Relaxed point defects in LiNaNb2Te4 (P-3m1)

Each is one defect in a periodic cell, named by the atoms that it adds and removes. Nearby atoms may have rearranged, and its site needn't be the most stable one. Unless it was free, the lattice is the bulk crystal's, which may come from another functional.

Na in place of one Nb atom (Li7Na8Nb13Te28, charge -2), relaxed in r2SCAN+rVV10:
56
Lattice="7.5744 6.5596 0 -1.8936 9.8394 0 0 0 15.3344" pbc="T T T"
Li 1.827 3.272 0.024
Li 3.856 6.513 0.031
Li 0.027 6.639 0.007
Li 1.91 9.738 0.087
Li 5.776 9.899 0.051
Li 3.685 13.165 0.083
Li 5.676 16.384 0.242
Te -0.001 2.302 1.844
Te 1.895 5.485 1.754
Te 3.908 8.732 1.844
Te 5.677 12.123 1.824
Te 5.577 5.396 1.896
Te 0.099 8.675 1.868
Te 1.81 11.95 1.867
Nb 1.911 3.447 3.639
Nb 0.096 6.415 3.645
Nb 3.632 6.562 3.64
Nb 2.061 9.762 3.637
Nb 5.653 10.018 3.635
Nb 3.698 12.974 3.635
Na 0.006 0.026 3.7
Te 5.534 5.371 5.428
Te 0.134 8.652 5.45
Te 3.911 8.737 5.424
Te 1.813 11.942 5.398
Te 5.666 12.123 5.443
Te -0.005 2.354 5.467
Te 1.896 5.479 5.508
Na 5.677 16.393 7.425
Na 1.923 9.778 7.615
Na 3.708 13.12 7.616
Na 1.877 3.273 7.655
Na 3.814 6.548 7.656
Na 0.01 6.584 7.676
Na 5.731 9.897 7.65
Te -0.002 4.385 9.917
Te 3.775 4.362 9.911
Te 1.912 7.66 9.913
Te 5.695 7.655 9.89
Te -0.011 10.919 9.88
Te 3.779 10.937 9.897
Te 5.667 14.225 9.886
Nb 1.878 3.252 11.675
Nb -0.008 6.586 11.672
Nb 3.81 6.554 11.675
Nb -1.893 9.837 11.668
Nb 5.668 9.837 11.675
Nb 1.881 9.852 11.675
Nb 3.787 13.12 11.675
Te -0.009 4.393 13.43
Te 3.773 4.36 13.443
Te 1.916 7.663 13.438
Te 5.701 7.652 13.457
Te -0.016 10.916 13.465
Te 3.779 10.939 13.463
Te 5.671 14.231 13.458

Na in place of one Nb atom (Li7Na8Nb13Te28, charge -4), relaxed in r2SCAN+rVV10:
56
Lattice="7.5744 6.5596 0 -1.8936 9.8394 0 0 0 15.3344" pbc="T T T"
Li 1.856 3.277 0.09
Li 3.828 6.517 0.08
Li 0.018 6.622 0.078
Li 1.924 9.726 0.149
Li 5.784 9.911 0.148
Li 3.693 13.153 0.152
Li 5.677 16.393 0.278
Te 0.029 2.267 1.848
Te 5.598 5.429 1.847
Te 1.894 5.492 1.768
Te 0.064 8.696 1.835
Te 3.881 8.734 1.846
Te 5.673 12.104 1.85
Te 1.847 11.956 1.858
Nb 1.952 3.436 3.635
Nb 0.091 6.476 3.639
Nb 3.647 6.554 3.641
Nb 2.012 9.769 3.635
Nb 5.681 9.958 3.633
Nb 3.704 13.04 3.629
Na 7.563 6.552 3.718
Te 3.891 8.746 5.409
Te 1.849 11.95 5.392
Te 5.656 12.106 5.41
Te 0.018 2.33 5.47
Te 5.539 5.383 5.493
Te 1.886 5.489 5.481
Te 0.119 8.678 5.487
Na 7.566 6.559 7.413
Na 1.905 3.284 7.607
Na -0.002 6.573 7.619
Na 3.787 6.566 7.611
Na 1.938 9.789 7.581
Na 5.727 9.895 7.586
Na 3.722 13.104 7.589
Te -0.01 4.38 9.901
Te 3.776 4.364 9.902
Te 1.9 7.655 9.901
Te 5.689 7.652 9.869
Te -0.012 10.918 9.872
Te 3.781 10.932 9.891
Te 5.663 14.219 9.876
Nb 1.872 3.256 11.665
Nb -0.015 6.577 11.667
Nb 3.807 6.56 11.667
Nb 7.569 6.558 11.663
Nb 1.881 9.844 11.668
Nb 5.669 9.828 11.667
Nb 3.787 13.116 11.673
Te -0.017 4.385 13.435
Te 3.769 4.361 13.438
Te 1.907 7.657 13.437
Te 5.693 7.652 13.456
Te -0.015 10.92 13.456
Te 3.78 10.932 13.461
Te 5.67 14.226 13.457

Na in place of one Nb atom (Li7Na8Nb13Te28, charge -1, atomic moments summing to 0.8 μB), relaxed in r2SCAN+rVV10:
56
Lattice="7.5744 6.5596 0 -1.8936 9.8394 0 0 0 15.3344" pbc="T T T"
Li 1.92 9.745 0.034
Li 5.762 9.9 0.02
Li 3.692 13.153 0.038
Li 7.573 6.559 0.186
Te 1.892 5.48 1.745
Te 0.004 2.306 1.841
Te 0.095 8.685 1.837
Te 5.667 12.124 1.846
Te 5.587 5.403 1.865
Te 3.896 8.719 1.864
Te 1.817 11.951 1.876
Nb 1.896 3.44 3.642
Nb 0.109 6.468 3.64
Nb 3.658 6.494 3.64
Nb 2.002 9.744 3.636
Nb 5.703 9.995 3.639
Nb 3.674 13.045 3.633
Na 0.013 0.011 3.699
Te 3.901 8.721 5.402
Te 1.821 11.945 5.394
Te 5.657 12.134 5.417
Te 0.001 2.345 5.474
Te 5.546 5.375 5.457
Te 1.888 5.484 5.515
Te 0.135 8.66 5.474
Na 5.68 16.396 7.498
Na 1.874 3.273 7.692
Na 3.806 6.547 7.689
Na 0 6.579 7.703
Na 1.93 9.785 7.658
Na 5.715 9.898 7.663
Na 3.721 13.115 7.661
Te -0.006 4.387 9.919
Te 3.775 4.362 9.917
Te 1.911 7.656 9.916
Te 5.692 7.662 9.892
Te -0.006 10.922 9.89
Te 3.786 10.933 9.904
Te 5.671 14.221 9.895
Nb 1.878 3.258 11.677
Nb -0.007 6.582 11.676
Nb 3.811 6.555 11.676
Nb 7.572 6.56 11.67
Nb 1.885 9.849 11.678
Nb 5.674 9.838 11.68
Nb 3.788 13.118 11.679
Te -0.008 4.393 13.435
Te 3.774 4.36 13.443
Te 1.916 7.657 13.438
Te 5.698 7.656 13.458
Te -0.012 10.921 13.462
Te 3.784 10.936 13.463
Te 5.675 14.23 13.458
Li 1.834 3.263 15.312
Li 3.851 6.518 15.319
Li 0.015 6.632 15.298

Na in place of one Nb atom (Li7Na8Nb13Te28, charge -3, atomic moments summing to 0.8 μB), relaxed in r2SCAN+rVV10:
56
Lattice="7.5744 6.5596 0 -1.8936 9.8394 0 0 0 15.3344" pbc="T T T"
Li 1.849 3.275 0.062
Li 3.844 6.514 0.065
Li 0.021 6.627 0.053
Li 1.934 9.723 0.13
Li 5.781 9.925 0.119
Li 3.678 13.149 0.137
Li 5.675 16.388 0.279
Te 0.015 2.288 1.834
Te 1.896 5.487 1.758
Te 0.083 8.693 1.84
Te 3.902 8.731 1.849
Te 5.668 12.125 1.844
Te 5.589 5.41 1.875
Te 1.821 11.942 1.859
Nb 1.932 3.441 3.64
Nb 0.111 6.46 3.645
Nb 3.648 6.55 3.643
Nb 2.033 9.753 3.635
Nb 5.682 9.993 3.639
Nb 3.67 13.009 3.637
Na 0.006 0.013 3.703
Te 3.901 8.738 5.416
Te 1.823 11.931 5.406
Te 5.655 12.128 5.422
Te 0.01 2.336 5.48
Te 5.551 5.383 5.452
Te 1.893 5.481 5.503
Te 0.124 8.677 5.477
Na 7.573 6.557 7.431
Na 1.885 3.275 7.63
Na 3.804 6.549 7.627
Na 0.003 6.58 7.643
Na 1.931 9.78 7.604
Na 5.726 9.904 7.61
Na 3.715 13.114 7.599
Te -0.008 4.384 9.905
Te 3.773 4.364 9.901
Te 1.906 7.654 9.902
Te 5.688 7.655 9.878
Te -0.011 10.92 9.875
Te 3.78 10.934 9.888
Te 5.664 14.22 9.879
Nb 1.877 3.256 11.666
Nb -0.013 6.581 11.665
Nb 3.804 6.555 11.666
Nb 7.57 6.558 11.659
Nb 1.88 9.847 11.665
Nb 5.668 9.835 11.665
Nb 3.782 13.117 11.666
Te -0.013 4.389 13.427
Te 3.774 4.36 13.436
Te 1.909 7.659 13.432
Te 5.694 7.654 13.45
Te 5.665 14.227 13.45
Te -0.015 10.917 13.455
Te 3.778 10.936 13.452

Na in place of one Te atom (Li7Na8Nb14Te27, charge +1), loosely relaxed in r2SCAN+rVV10:
56
Lattice="7.5744 6.5596 0 -1.8936 9.8394 0 0 0 15.3344" pbc="T T T"
Li 3.779 6.542 0.042
Li 0.004 6.581 0.049
Li 1.905 9.828 0.036
Li 3.785 13.115 0.068
Na -0.023 2.197 1.261
Te 1.877 5.409 1.893
Te 5.757 5.534 1.879
Te -0.042 8.809 1.894
Te 3.868 8.762 1.881
Te 5.716 11.929 1.889
Te 1.786 12.045 1.878
Nb -0.002 6.558 3.641
Nb 3.831 6.569 3.642
Nb 1.888 9.858 3.637
Nb 3.787 13.125 3.622
Nb 0.009 0.121 3.729
Nb 1.79 3.222 3.714
Nb 5.751 9.778 3.732
Te 1.906 5.455 5.412
Te 5.708 5.459 5.419
Te -0.002 8.749 5.425
Te 3.781 8.752 5.429
Te 5.675 12.017 5.419
Te 1.89 12.053 5.409
Te -0.006 2.194 5.534
Na 1.9 3.289 7.696
Na 0.014 6.54 7.672
Na 3.8 6.568 7.67
Na -1.891 9.831 7.696
Na 5.664 9.84 7.699
Na 1.88 9.851 7.676
Na 3.798 13.121 7.697
Te -0.003 4.36 9.946
Te 3.779 4.4 9.918
Te 1.898 7.649 9.924
Te 5.693 7.654 9.944
Te -0.01 10.936 9.943
Te 3.769 10.912 9.92
Te 5.717 14.208 9.918
Nb 3.793 13.123 11.645
Nb 1.896 3.279 11.714
Nb 0.027 6.53 11.708
Nb 3.798 6.592 11.707
Nb 1.856 9.819 11.703
Nb 5.672 9.836 11.715
Nb 5.681 16.386 11.716
Te 3.858 4.407 13.425
Te 3.716 10.98 13.42
Te 5.684 14.133 13.429
Te 0.006 4.341 13.522
Te 1.895 7.65 13.492
Te 5.702 7.669 13.52
Te -0.022 10.939 13.513
Li 2.154 3.461 15.143
Li 5.397 10 15.128
Li 5.678 16.086 15.138

Na in place of one Te atom (Li7Na8Nb14Te27, charge -1), relaxed in r2SCAN+rVV10:
56
Lattice="7.5744 6.5596 0 -1.8936 9.8394 0 0 0 15.3344" pbc="T T T"
Li 3.742 6.54 0.051
Li -0.014 6.616 0.106
Li 1.898 9.822 0.09
Li 3.799 13.088 0.142
Na 0.142 2.168 1.372
Te 5.673 5.503 1.831
Te 3.832 8.726 1.839
Te 1.863 5.457 1.855
Te -0.099 8.846 1.879
Te 5.733 11.929 1.891
Te 1.797 12.06 1.871
Nb 0.031 6.614 3.631
Nb 3.793 6.559 3.635
Nb 1.888 9.849 3.615
Nb 3.783 13.13 3.616
Nb 1.872 3.366 3.722
Nb 7.425 6.619 3.694
Nb 5.75 9.688 3.654
Te 0.029 2.189 5.444
Te 5.657 5.431 5.446
Te 1.898 5.525 5.443
Te -0.034 8.786 5.407
Te 3.788 8.754 5.402
Te 1.901 12.026 5.394
Te 5.704 11.99 5.367
Na -0.001 0.003 7.634
Na 1.909 3.29 7.616
Na -0.019 6.582 7.611
Na 1.883 9.833 7.608
Na 5.698 9.84 7.615
Na 3.818 13.073 7.626
Na 3.795 6.586 7.651
Te 0.007 4.362 9.916
Te 3.791 4.382 9.897
Te 1.892 7.655 9.915
Te 5.695 7.656 9.922
Te 0.002 10.934 9.92
Te 3.781 10.899 9.903
Te 5.705 14.205 9.9
Nb 3.801 13.106 11.643
Nb 1.896 3.277 11.695
Nb 0.015 6.527 11.694
Nb 3.799 6.58 11.688
Nb -1.889 9.832 11.698
Nb 1.872 9.828 11.696
Nb 5.694 9.836 11.7
Te 3.849 4.393 13.412
Te 3.751 10.957 13.434
Te 5.682 14.15 13.426
Te 0.016 4.343 13.514
Te 1.89 7.648 13.471
Te 5.702 7.664 13.502
Te -0.017 10.942 13.5
Li 2.178 3.501 15.233
Li 5.449 9.957 15.239
Li 5.613 16.095 15.217

Li in place of one Nb atom (Li8Na7Nb13Te28, charge -2), relaxed in r2SCAN+rVV10:
56
Lattice="7.5744 6.5596 0 -1.8936 9.8394 0 0 0 15.3344" pbc="T T T"
Li 1.799 3.255 0.046
Li 3.879 6.502 0.043
Li 0.025 6.667 0.023
Li 1.876 9.737 0.101
Li 5.8 9.866 0.068
Li 3.697 13.191 0.098
Li 5.68 16.387 0.206
Te 1.896 5.491 1.752
Te 3.888 8.734 1.834
Te 5.682 12.105 1.819
Te -0.001 2.234 1.904
Te 5.633 5.432 1.936
Te 0.044 8.705 1.912
Te 1.816 11.965 1.867
Nb 1.913 3.454 3.639
Nb 0.086 6.412 3.644
Nb 3.637 6.574 3.638
Nb 2.051 9.77 3.634
Nb 5.639 10.001 3.635
Nb 3.717 12.979 3.631
Li 0.002 0.018 3.707
Te -0.004 2.278 5.411
Te 5.595 5.408 5.383
Te 0.072 8.687 5.403
Te 3.888 8.74 5.431
Te 1.823 11.96 5.397
Te 5.67 12.108 5.445
Te 1.899 5.49 5.514
Na 5.676 16.391 7.463
Na 1.858 3.262 7.635
Na 3.846 6.532 7.641
Na 1.898 9.773 7.602
Na 5.748 9.885 7.626
Na 3.712 13.144 7.605
Na 0.006 6.613 7.661
Te -0.001 4.384 9.914
Te 3.776 4.362 9.911
Te 1.913 7.656 9.91
Te 5.695 7.657 9.891
Te -0.009 10.921 9.883
Te 3.781 10.936 9.89
Te 5.669 14.222 9.891
Nb 1.88 3.255 11.677
Nb -0.005 6.581 11.674
Nb 3.808 6.553 11.676
Nb -1.893 9.838 11.668
Nb 5.668 9.84 11.674
Nb 1.886 9.851 11.673
Nb 3.786 13.115 11.676
Te -0.008 4.388 13.435
Te 3.776 4.359 13.447
Te 1.914 7.664 13.441
Te 5.701 7.652 13.456
Te -0.012 10.917 13.463
Te 3.78 10.936 13.467
Te 5.672 14.229 13.457

Li in place of one Nb atom (Li8Na7Nb13Te28, charge -1, atomic moments summing to 0.8 μB), relaxed in r2SCAN+rVV10:
56
Lattice="7.5744 6.5596 0 -1.8936 9.8394 0 0 0 15.3344" pbc="T T T"
Li 1.809 3.249 0
Li 3.872 6.502 0
Li 1.883 9.739 0.049
Li 5.785 9.868 0.036
Li -1.892 9.839 0.146
Li 3.704 13.18 0.052
Te 1.892 5.482 1.751
Te 5.673 12.105 1.843
Te 0.006 2.241 1.892
Te 5.641 5.441 1.904
Te 0.037 8.714 1.884
Te 3.876 8.719 1.855
Te 1.826 11.965 1.872
Nb 1.903 3.434 3.641
Nb 0.094 6.47 3.643
Nb 3.666 6.507 3.639
Nb 1.993 9.757 3.635
Nb 5.689 9.975 3.638
Nb 3.692 13.049 3.631
Li 0.007 0.021 3.706
Te 0.006 2.28 5.429
Te 5.609 5.419 5.409
Te 0.062 8.703 5.423
Te 3.879 8.725 5.411
Te 1.834 11.96 5.396
Te 5.66 12.112 5.421
Te 1.894 5.483 5.512
Na 7.571 6.559 7.532
Na 1.899 9.776 7.64
Na 3.721 13.146 7.642
Na 1.867 3.265 7.674
Na 3.834 6.535 7.674
Na 0.001 6.606 7.683
Na 5.732 9.878 7.655
Te -0.002 4.387 9.914
Te 3.776 4.364 9.916
Te 1.913 7.652 9.913
Te 5.691 7.659 9.896
Te -0.005 10.922 9.892
Te 3.784 10.933 9.895
Te 5.672 14.218 9.897
Nb 1.879 3.26 11.678
Nb -0.003 6.578 11.676
Nb 3.807 6.553 11.679
Nb 7.573 6.557 11.672
Nb 1.89 9.846 11.676
Nb 5.673 9.842 11.677
Nb 3.787 13.111 11.679
Te -0.007 4.389 13.44
Te 3.777 4.359 13.446
Te 1.913 7.658 13.441
Te 5.697 7.656 13.456
Te -0.008 10.919 13.459
Te 3.785 10.932 13.468
Te 5.676 14.225 13.456
Li 0.016 6.66 15.319

Li in place of one Nb atom (Li8Na7Nb13Te28, charge -3, atomic moments summing to 0.8 μB), relaxed in r2SCAN+rVV10:
56
Lattice="7.5744 6.5596 0 -1.8936 9.8394 0 0 0 15.3344" pbc="T T T"
Li 1.818 3.257 0.089
Li 3.876 6.498 0.082
Li 0.022 6.662 0.075
Li 1.894 9.719 0.149
Li 5.809 9.89 0.138
Li 3.693 13.182 0.156
Li 5.68 16.391 0.241
Te 1.901 5.492 1.756
Te 3.886 8.733 1.837
Te 5.675 12.108 1.838
Te 0.016 2.222 1.897
Te 5.648 5.446 1.923
Te 0.03 8.722 1.894
Te 1.83 11.956 1.859
Nb 1.938 3.446 3.639
Nb 0.102 6.455 3.643
Nb 3.655 6.567 3.641
Nb 2.029 9.761 3.634
Nb 5.664 9.979 3.638
Nb 3.692 13.012 3.634
Li 7.566 6.57 3.716
Te 0.011 2.262 5.42
Te 5.61 5.423 5.405
Te 0.056 8.71 5.419
Te 3.884 8.742 5.427
Te 1.832 11.948 5.403
Te 5.661 12.11 5.425
Te 1.899 5.488 5.504
Na 7.57 6.558 7.468
Na 1.865 3.266 7.611
Na 3.826 6.542 7.615
Na 0.002 6.6 7.619
Na 1.899 9.77 7.582
Na 5.749 9.89 7.594
Na 3.715 13.143 7.578
Te -0.004 4.381 9.903
Te 3.772 4.365 9.899
Te 1.903 7.65 9.9
Te 5.687 7.656 9.881
Te -0.011 10.921 9.875
Te 3.778 10.934 9.88
Te 5.667 14.215 9.88
Nb 1.879 3.258 11.668
Nb -0.011 6.575 11.667
Nb 3.801 6.553 11.668
Nb 1.883 9.844 11.663
Nb 5.667 9.839 11.665
Nb 3.78 13.113 11.665
Nb 5.678 16.394 11.659
Te -0.011 4.383 13.432
Te 3.776 4.36 13.441
Te 1.907 7.659 13.435
Te 5.695 7.654 13.448
Te 5.666 14.224 13.449
Te -0.013 10.917 13.453
Te 3.777 10.934 13.455

Li in place of one Te atom (Li8Na7Nb14Te27, charge -1), loosely relaxed in r2SCAN+rVV10:
56
Lattice="7.5744 6.5596 0 -1.8936 9.8394 0 0 0 15.3344" pbc="T T T"
Li 5.61 9.862 0.001
Li 3.743 6.542 0.054
Li -0.026 6.618 0.098
Li 1.897 9.827 0.088
Li 3.792 13.086 0.13
Li 0.329 2.072 1.734
Te 1.858 5.477 1.85
Te 5.661 5.493 1.834
Te 3.827 8.725 1.844
Te -0.101 8.842 1.87
Te 5.734 11.94 1.883
Te 1.785 12.062 1.865
Nb 0.027 6.612 3.63
Nb 3.791 6.557 3.636
Nb 5.803 9.677 3.612
Nb 1.87 9.854 3.61
Nb 3.772 13.125 3.612
Nb 1.847 3.385 3.706
Nb 7.424 6.617 3.678
Te 5.696 11.973 5.347
Te 0.036 2.182 5.446
Te 5.656 5.426 5.438
Te 1.893 5.536 5.448
Te -0.039 8.786 5.406
Te 3.803 8.772 5.376
Te 1.889 12.029 5.386
Na 1.91 3.298 7.621
Na -0.035 6.585 7.609
Na 3.79 6.593 7.645
Na 7.572 6.56 7.639
Na 1.885 9.836 7.605
Na 5.696 9.844 7.616
Na 3.813 13.071 7.62
Te 0.004 4.368 9.921
Te 3.792 4.38 9.912
Te 1.887 7.659 9.928
Te 5.688 7.656 9.926
Te -0.001 10.934 9.928
Te 3.779 10.909 9.92
Te 5.69 14.203 9.917
Nb 1.894 3.278 11.7
Nb 0.003 6.538 11.704
Nb 3.791 6.573 11.698
Nb 1.873 9.839 11.712
Nb 5.687 9.837 11.703
Nb 3.792 13.103 11.675
Nb 5.68 16.393 11.702
Te 3.824 4.387 13.442
Te 0.008 4.349 13.504
Te 1.884 7.652 13.479
Te 5.694 7.662 13.492
Te -0.026 10.949 13.505
Te 3.772 10.941 13.469
Te 5.675 14.177 13.453
Li 2.069 3.47 15.268
Li 5.591 16.211 15.268

Li in place of one Te atom (Li8Na7Nb14Te27, charge -3), relaxed in r2SCAN+rVV10:
56
Lattice="7.5744 6.5596 0 -1.8936 9.8394 0 0 0 15.3344" pbc="T T T"
Li 1.87 9.821 0.025
Li 1.89 3.262 0.071
Li 3.802 6.506 0.052
Li 0.003 6.589 0.056
Li 7.56 6.597 0.053
Li 5.655 9.831 0.068
Li 3.822 13.196 0.058
Te -0.025 2.222 1.818
Te 3.718 8.691 1.815
Te 1.965 12.023 1.81
Te 5.673 12.069 1.835
Te 1.887 5.444 1.861
Te -0.03 8.768 1.904
Te 5.752 5.531 1.957
Nb 1.938 3.148 3.532
Nb 5.592 9.825 3.503
Nb 1.906 9.855 3.634
Nb 0.14 0.231 3.703
Nb -0.013 6.549 3.651
Nb 3.754 6.563 3.652
Nb 3.804 13.099 3.66
Te 1.855 5.323 5.397
Te 5.756 5.534 5.411
Te 3.836 8.743 5.407
Te 5.703 11.914 5.409
Te 1.853 12.017 5.428
Li -0.055 2.739 5.465
Te 0.027 8.777 5.455
Na 0.011 0.218 7.552
Na -0.004 6.525 7.615
Na 3.793 6.532 7.597
Na 1.905 9.841 7.648
Na 3.812 13.133 7.585
Na 1.896 3.224 7.709
Na 5.651 9.805 7.722
Te -0.01 4.377 9.906
Te 3.781 4.378 9.923
Te 1.885 7.646 9.927
Te 5.663 7.634 9.932
Te -0.004 10.916 9.921
Te 3.782 10.932 9.911
Te 5.678 14.22 9.906
Nb 0.006 0.016 11.699
Nb 1.861 3.27 11.691
Nb -0.018 6.545 11.712
Nb 3.756 6.548 11.727
Nb 1.892 9.845 11.715
Nb 5.707 9.846 11.692
Nb 3.788 13.106 11.694
Te -0.006 4.367 13.505
Te 3.779 4.356 13.475
Te 1.863 7.655 13.485
Te 5.67 7.657 13.481
Te -0.007 10.938 13.494
Te 3.799 10.929 13.478
Te 5.668 14.226 13.472

Nb in place of one Te atom (Li7Na7Nb15Te27, charge -3), relaxed in r2SCAN+rVV10:
56
Lattice="7.5744 6.5596 0 -1.8936 9.8394 0 0 0 15.3344" pbc="T T T"
Li -0.102 6.597 0.021
Li 7.531 6.579 0.119
Li 1.94 9.817 0.075
Li 3.795 13.006 0.084
Li 1.895 3.282 0.156
Li 5.78 9.818 0.19
Te 5.512 5.397 1.72
Te 1.858 5.646 1.712
Te 0 8.737 1.806
Te 3.857 8.79 1.936
Te 1.901 11.97 1.874
Te 0.098 2.113 2.017
Te 5.705 11.992 1.954
Nb 1.992 3.597 3.526
Nb 5.502 16.116 3.531
Nb 0.043 6.648 3.648
Nb 3.716 13.146 3.642
Nb 3.745 6.563 3.652
Nb 1.869 9.784 3.687
Nb 5.822 9.754 3.767
Nb 0.692 1.792 4.858
Te 1.766 12.033 5.426
Te 5.704 12.023 5.421
Te 1.844 5.542 5.484
Te 5.603 5.45 5.473
Te 3.844 8.733 5.476
Te -0.1 8.833 5.481
Na 6.074 9.659 7.339
Na 1.794 3.256 7.636
Na 7.515 6.684 7.634
Na 1.87 9.87 7.621
Na 3.779 13.068 7.612
Na -0.054 6.597 7.657
Na 3.756 6.575 7.677
Te -0.028 4.394 9.913
Te 3.755 4.376 9.913
Te 1.869 7.67 9.943
Te 5.655 7.662 9.927
Te -0.007 10.928 9.924
Te 3.787 10.923 9.901
Te 5.648 14.226 9.926
Nb 1.858 3.275 11.687
Nb -0.036 6.561 11.715
Nb 3.766 6.556 11.717
Nb 7.564 6.581 11.701
Nb 1.887 9.868 11.714
Nb 5.677 9.853 11.688
Nb 3.753 13.104 11.693
Te -0.013 4.369 13.491
Te 3.749 4.354 13.474
Te 1.864 7.683 13.469
Te 5.672 7.676 13.477
Te 3.798 10.931 13.482
Te -0.015 10.951 13.494
Te 5.634 14.229 13.475
Li 3.749 6.673 15.328

Nb in place of one Te atom (Li7Na7Nb15Te27, charge -2, atomic moments summing to 0.8 μB), relaxed in r2SCAN+rVV10:
56
Lattice="7.5744 6.5596 0 -1.8936 9.8394 0 0 0 15.3344" pbc="T T T"
Li 1.951 9.799 0.016
Li 3.808 13.049 0.015
Li 1.881 3.285 0.125
Li 7.536 6.576 0.109
Li 5.777 9.816 0.176
Te 1.843 5.638 1.744
Te 5.524 5.404 1.758
Te 0.033 8.729 1.804
Te 1.93 11.969 1.814
Te 3.845 8.778 1.937
Te 5.69 12.022 1.933
Te 0.087 2.122 2.017
Nb 2.062 3.532 3.5
Nb 5.568 16.114 3.531
Nb 3.701 13.118 3.649
Nb -0.007 6.639 3.665
Nb 3.744 6.563 3.661
Nb 1.871 9.832 3.675
Nb 5.787 9.818 3.737
Nb 0.564 1.873 4.898
Te 1.752 12.032 5.438
Te 5.674 12.034 5.443
Te 1.831 5.512 5.462
Te 5.625 5.456 5.452
Te 3.835 8.749 5.458
Te -0.07 8.844 5.479
Na 5.992 9.696 7.432
Na 3.763 13.09 7.637
Na 1.784 3.243 7.681
Na -0.045 6.588 7.661
Na 3.757 6.572 7.668
Na 7.537 6.687 7.671
Na 1.884 9.858 7.655
Te -0.024 4.393 9.924
Te 3.761 4.374 9.918
Te 1.878 7.654 9.944
Te 5.655 7.652 9.929
Te 0.004 10.924 9.936
Te 3.79 10.925 9.907
Te 5.655 14.219 9.928
Nb 1.865 3.274 11.692
Nb 3.776 6.549 11.718
Nb -0.032 6.558 11.719
Nb 7.565 6.572 11.7
Nb 5.677 9.841 11.69
Nb 1.894 9.853 11.712
Nb 3.758 13.108 11.697
Te -0.014 4.362 13.49
Te 3.752 4.353 13.477
Te 1.876 7.668 13.469
Te 5.675 7.666 13.481
Te -0.012 10.942 13.492
Te 3.803 10.927 13.479
Te 5.64 14.229 13.477
Li -0.08 6.591 15.31
Li 3.75 6.638 15.305

Te in place of one Na atom (Li7Na6Nb14Te29, charge -1), loosely relaxed in r2SCAN+rVV10:
56
Lattice="7.5744 6.5596 0 -1.8936 9.8394 0 0 0 15.3344" pbc="T T T"
Li -0.02 6.503 0.019
Li 5.648 9.824 0.021
Li 3.753 13.067 0.003
Te -0.02 2.165 1.765
Te 1.905 5.435 1.787
Te 5.64 5.416 1.771
Te 0.022 8.7 1.764
Te 3.743 8.703 1.798
Te 1.901 11.981 1.808
Te 5.653 12.009 1.783
Nb 1.919 3.267 3.543
Nb -0.006 6.511 3.528
Nb 5.607 9.833 3.525
Nb 5.669 16.305 3.486
Nb 3.789 6.531 3.577
Nb 1.881 9.808 3.586
Nb 3.781 13.102 3.573
Te -0.048 2.125 5.105
Te 5.709 5.45 5.342
Te 1.873 5.468 5.331
Te -0.028 8.655 5.277
Te 5.681 11.989 5.347
Te 3.776 8.725 5.369
Te 1.901 12.03 5.355
Na 1.772 9.876 7.616
Te 0.731 1.158 7.697
Na 2.058 3.665 7.657
Na 3.933 6.595 7.654
Na -0.098 6.699 7.668
Na 5.827 9.695 7.671
Na 3.849 13.154 7.652
Te 3.755 10.883 9.941
Te 3.784 4.349 9.998
Te -0.022 4.376 9.973
Te 1.875 7.613 9.954
Te 5.609 7.595 10.04
Te 5.648 14.215 9.988
Te -0.027 10.862 10.257
Nb 5.65 9.813 11.742
Nb 3.783 13.066 11.743
Nb 1.861 3.298 11.787
Nb -0.042 6.537 11.751
Nb 3.734 6.525 11.783
Nb 7.476 6.491 11.84
Nb 1.928 9.742 11.796
Te 3.787 4.332 13.526
Te -0.044 4.353 13.526
Te 1.844 7.587 13.548
Te 3.783 10.901 13.52
Te 5.608 7.649 13.559
Te -0.01 10.898 13.552
Te 5.644 14.142 13.555
Li 1.889 3.245 15.328
Li 3.754 6.52 15.321
Li 1.894 9.811 15.31
Li 5.654 16.367 15.328

Te in place of one Na atom (Li7Na6Nb14Te29, charge -3), loosely relaxed in r2SCAN+rVV10:
56
Lattice="7.5744 6.5596 0 -1.8936 9.8394 0 0 0 15.3344" pbc="T T T"
Li 0.003 0.004 0.007
Li 3.773 6.571 0.008
Li 1.894 9.832 0.024
Li 3.771 13.112 0.01
Te 5.643 5.451 1.73
Te 0.004 2.214 1.768
Te 1.85 5.463 1.756
Te 0.017 8.722 1.767
Te 3.81 8.771 1.769
Te 1.871 12.028 1.769
Te 5.693 12.014 1.788
Nb 1.896 3.319 3.545
Nb 3.709 6.574 3.484
Nb 7.56 6.567 3.476
Nb 1.921 9.846 3.52
Nb 3.77 13.081 3.506
Nb 0.005 6.545 3.565
Nb 5.691 9.843 3.563
Te 5.592 5.445 5.133
Te 0.02 8.769 5.235
Te 0.018 2.175 5.283
Te 1.888 12.03 5.344
Te 1.891 5.479 5.384
Te 3.773 8.733 5.351
Te 5.668 12.019 5.36
Na 1.805 3.161 7.686
Na 4.06 6.517 7.683
Na -0.191 6.813 7.665
Na 5.776 9.628 7.659
Na 1.703 9.831 7.664
Na 3.873 13.263 7.667
Te 5.346 15.961 7.667
Te -0.005 4.391 10.003
Te 3.799 4.361 9.995
Te 1.903 7.642 9.973
Te 3.79 10.932 9.966
Te 5.69 7.718 10.125
Te -0.011 10.936 10.064
Te 5.717 14.157 10.184
Nb 1.895 3.286 11.798
Nb 3.79 6.567 11.789
Nb 1.908 9.838 11.781
Nb 5.664 9.891 11.833
Nb 3.782 13.087 11.823
Nb 0.044 6.535 11.855
Nb -1.879 9.842 11.868
Te 0.017 4.359 13.584
Te 3.782 4.384 13.55
Te 1.924 7.67 13.563
Te 5.664 7.676 13.588
Te 0.035 10.945 13.577
Te 3.761 10.935 13.583
Te 5.682 14.187 13.611
Li 1.904 3.28 15.33
Li 0.005 6.559 15.317
Li 5.688 9.854 15.331
